Relaxed structures: Ni3Sn2

Films of Ni3Sn2 with (10-11) faces were cut to different thicknesses. Each has the bulk's composition, and bare surfaces. The in-plane lattice was held at the bulk's, and all atoms relaxed.

Ni3Sn2 (R-3m), relaxed in PBEsol:
{"group": "R-3m", "cell": {"a": 5.203, "c": 19.379}, "sites": [["Ni", "18h", 0.0113, 0.5056, 0.1089], ["Sn", "6c", 0, 0, 0.1149], ["Sn", "6c", 0, 0, 0.3301]]}

The (10-11) surface of Ni3Sn2 (R-3m), 4.4 Å film, relaxed in r2SCAN:
10
Lattice="7.1821 0.0142 0 -1.906 4.8588 0 0 0 16.3801" pbc="T T F"
Sn 2.164 0.849 6.428
Ni 1.168 3.262 6.846
Sn 5.917 2.321 7.355
Ni 4.329 0.331 7.762
Ni 3.399 2.701 7.762
Ni 0.941 1.737 8.619
Ni -0.035 4.225 8.619
Sn 4.63 4.619 9.025
Ni 2.196 3.665 9.534
Sn 3.106 1.218 9.952

The (10-11) surface of Ni3Sn2 (R-3m), 4.4 Å film, relaxed in PBEsol:
10
Lattice="7.1239 0.0001 0 -1.9001 4.8436 0 0 0 16.3801" pbc="T T F"
Sn 2.119 0.831 6.436
Ni 1.15 3.246 6.837
Sn 5.869 2.302 7.342
Ni 4.293 0.317 7.75
Ni 3.363 2.686 7.75
Ni 0.931 1.732 8.63
Ni -0.039 4.207 8.63
Sn 4.579 4.591 9.038
Ni 2.174 3.647 9.543
Sn 3.104 1.218 9.944

The (10-11) surface of Ni3Sn2 (R-3m), 8.8 Å film, relaxed in r2SCAN:
20
Lattice="7.1821 0.0142 0 -1.906 4.8588 0 0 0 20.769" pbc="T T F"
Sn 2.213 0.868 6.478
Ni 1.111 3.239 6.77
Sn 5.903 2.315 7.218
Ni 4.351 0.275 7.797
Ni 3.378 2.757 7.797
Ni 0.984 1.82 8.677
Ni 0.053 4.193 8.677
Sn 4.714 4.652 8.858
Sn 3.261 1.279 9.895
Ni 2.428 3.756 9.894
Ni 0.931 0.365 10.875
Sn 0.098 2.842 10.874
Sn 3.921 4.341 11.911
Ni 2.375 2.301 12.092
Ni 1.4 4.786 12.092
Ni -0.019 1.364 12.972
Ni -0.993 3.845 12.972
Sn 4.639 1.82 13.551
Ni 2.248 0.882 13.999
Sn 1.146 3.253 14.291

The (10-11) surface of Ni3Sn2 (R-3m), 8.8 Å film, relaxed in PBEsol:
20
Lattice="7.1239 0.0001 0 -1.9001 4.8436 0 0 0 20.769" pbc="T T F"
Sn 2.17 0.851 6.486
Ni 1.104 3.228 6.774
Sn 5.859 2.298 7.225
Ni 4.315 0.264 7.795
Ni 3.343 2.74 7.795
Ni 0.996 1.816 8.692
Ni 0.065 4.189 8.692
Sn 4.668 4.626 8.864
Sn 3.28 1.287 9.906
Ni 2.387 3.731 9.897
Ni 0.937 0.368 10.872
Sn 0.044 2.812 10.863
Sn 3.879 4.316 11.905
Ni 2.328 2.282 12.077
Ni 1.359 4.753 12.077
Ni -0.02 1.358 12.974
Ni -0.991 3.834 12.974
Sn 4.589 1.8 13.544
Ni 2.22 0.871 13.995
Sn 1.154 3.247 14.283

The (10-11) surface of Ni3Sn2 (R-3m), 13.2 Å film, relaxed in r2SCAN:
30
Lattice="7.1821 0.0142 0 -1.906 4.8588 0 0 0 25.158" pbc="T T F"
Sn 2.199 0.862 6.456
Ni 1.079 3.227 6.775
Sn 5.87 2.303 7.179
Ni 4.334 0.257 7.777
Ni 3.353 2.758 7.777
Ni 0.974 1.82 8.681
Ni 0.046 4.187 8.681
Sn 4.72 4.655 8.812
Sn 3.246 1.273 9.873
Ni 2.422 3.753 9.88
Ni 0.954 0.374 10.888
Sn 0.15 2.862 10.902
Sn 3.957 4.355 11.795
Ni 2.419 2.295 12.134
Ni 1.428 4.821 12.134
Ni 0.019 1.353 13.024
Ni -0.971 3.88 13.024
Sn 4.673 1.833 13.363
Ni 2.399 0.941 14.27
Sn 1.297 3.312 14.256
Sn 0.107 0.042 15.285
Ni 6.207 2.435 15.278
Sn 3.909 1.534 16.346
Ni 1.402 1.987 16.477
Ni 0.473 4.355 16.477
Ni 6.201 1.072 17.381
Ni 5.276 3.43 17.381
Sn 2.76 3.886 17.979
Ni 0.368 2.948 18.383
Sn 1.155 0.453 18.702

The (10-11) surface of Ni3Sn2 (R-3m), 13.2 Å film, relaxed in PBEsol:
30
Lattice="7.1239 0.0001 0 -1.9001 4.8436 0 0 0 25.158" pbc="T T F"
Sn 2.16 0.847 6.471
Ni 1.077 3.217 6.784
Sn 5.831 2.288 7.191
Ni 4.304 0.248 7.783
Ni 3.324 2.744 7.783
Ni 0.99 1.816 8.7
Ni 0.061 4.185 8.7
Sn 4.68 4.63 8.829
Sn 3.269 1.282 9.89
Ni 2.388 3.731 9.891
Ni 0.965 0.378 10.898
Sn 0.107 2.836 10.896
Sn 3.922 4.333 11.802
Ni 2.38 2.279 12.127
Ni 1.394 4.791 12.127
Ni 0.029 1.356 13.031
Ni -0.956 3.869 13.031
Sn 4.626 1.815 13.356
Ni 2.359 0.925 14.26
Sn 1.317 3.311 14.262
Sn 0.055 0.021 15.268
Ni 6.159 2.416 15.267
Sn 3.868 1.517 16.329
Ni 1.363 1.962 16.458
Ni 0.433 4.331 16.458
Ni 6.144 1.056 17.375
Ni 5.223 3.403 17.375
Sn 2.716 3.86 17.967
Ni 0.346 2.93 18.374
Sn 1.163 0.456 18.687

The (10-11) surface of Ni3Sn2 (R-3m), 17.6 Å film, relaxed in r2SCAN:
40
Lattice="7.1821 0.0142 0 -1.906 4.8588 0 0 0 29.547" pbc="T T F"
Sn 2.196 0.861 6.442
Ni 1.075 3.225 6.767
Sn 5.866 2.301 7.174
Ni 4.328 0.257 7.77
Ni 3.348 2.754 7.77
Ni 0.969 1.816 8.671
Ni 0.039 4.187 8.671
Sn 4.715 4.653 8.809
Sn 3.237 1.27 9.867
Ni 2.419 3.752 9.869
Ni 0.947 0.371 10.892
Sn 0.15 2.862 10.886
Sn 3.951 4.353 11.79
Ni 2.41 2.294 12.127
Ni 1.421 4.815 12.127
Ni 0.022 1.359 13.021
Ni -0.966 3.877 13.021
Sn 4.688 1.839 13.319
Ni 2.403 0.943 14.254
Sn 1.288 3.308 14.253
Sn 0.154 0.06 15.294
Ni 6.221 2.44 15.293
Sn 3.936 1.544 16.228
Ni 1.419 2.01 16.525
Ni 0.501 4.35 16.525
Ni 6.213 1.089 17.42
Ni 5.296 3.426 17.42
Sn 2.767 3.889 17.757
Sn 1.292 0.507 18.661
Ni 0.495 2.997 18.655
Sn 5.387 2.113 19.68
Ni 4.298 4.489 19.678
Sn 2.003 3.589 20.738
Ni 0.472 1.553 20.876
Ni -0.504 4.041 20.876
Ni 5.276 0.629 21.777
Ni 4.296 3.126 21.777
Sn 2.758 1.082 22.373
Ni 0.367 0.144 22.78
Sn -0.754 2.508 23.105

The (10-11) surface of Ni3Sn2 (R-3m), 17.6 Å film, relaxed in PBEsol:
40
Lattice="7.1239 0.0001 0 -1.9001 4.8436 0 0 0 29.547" pbc="T T F"
Sn 2.159 0.847 6.466
Ni 1.074 3.216 6.783
Sn 5.828 2.286 7.196
Ni 4.298 0.248 7.785
Ni 3.32 2.741 7.785
Ni 0.986 1.813 8.697
Ni 0.056 4.185 8.697
Sn 4.675 4.629 8.833
Sn 3.261 1.279 9.891
Ni 2.386 3.73 9.889
Ni 0.959 0.376 10.908
Sn 0.11 2.838 10.889
Sn 3.918 4.332 11.804
Ni 2.376 2.278 12.129
Ni 1.391 4.789 12.129
Ni 0.034 1.363 13.034
Ni -0.948 3.868 13.034
Sn 4.645 1.822 13.323
Ni 2.369 0.929 14.254
Sn 1.31 3.308 14.263
Sn 0.113 0.044 15.284
Ni -0.945 2.424 15.293
Sn 3.902 1.531 16.224
Ni 1.389 1.99 16.513
Ni 0.472 4.329 16.513
Ni 6.172 1.075 17.418
Ni 5.256 3.408 17.418
Sn 2.729 3.865 17.743
Ni 0.465 2.977 18.639
Sn 1.314 0.515 18.658
Sn 5.287 2.074 19.655
Ni 4.261 4.466 19.658
Sn 1.972 3.568 20.714
Ni 0.437 1.54 20.85
Ni -0.532 4.012 20.85
Ni 5.227 0.612 21.762
Ni 4.249 3.105 21.762
Sn 2.719 1.067 22.351
Ni 0.349 0.137 22.764
Sn -0.735 2.506 23.081
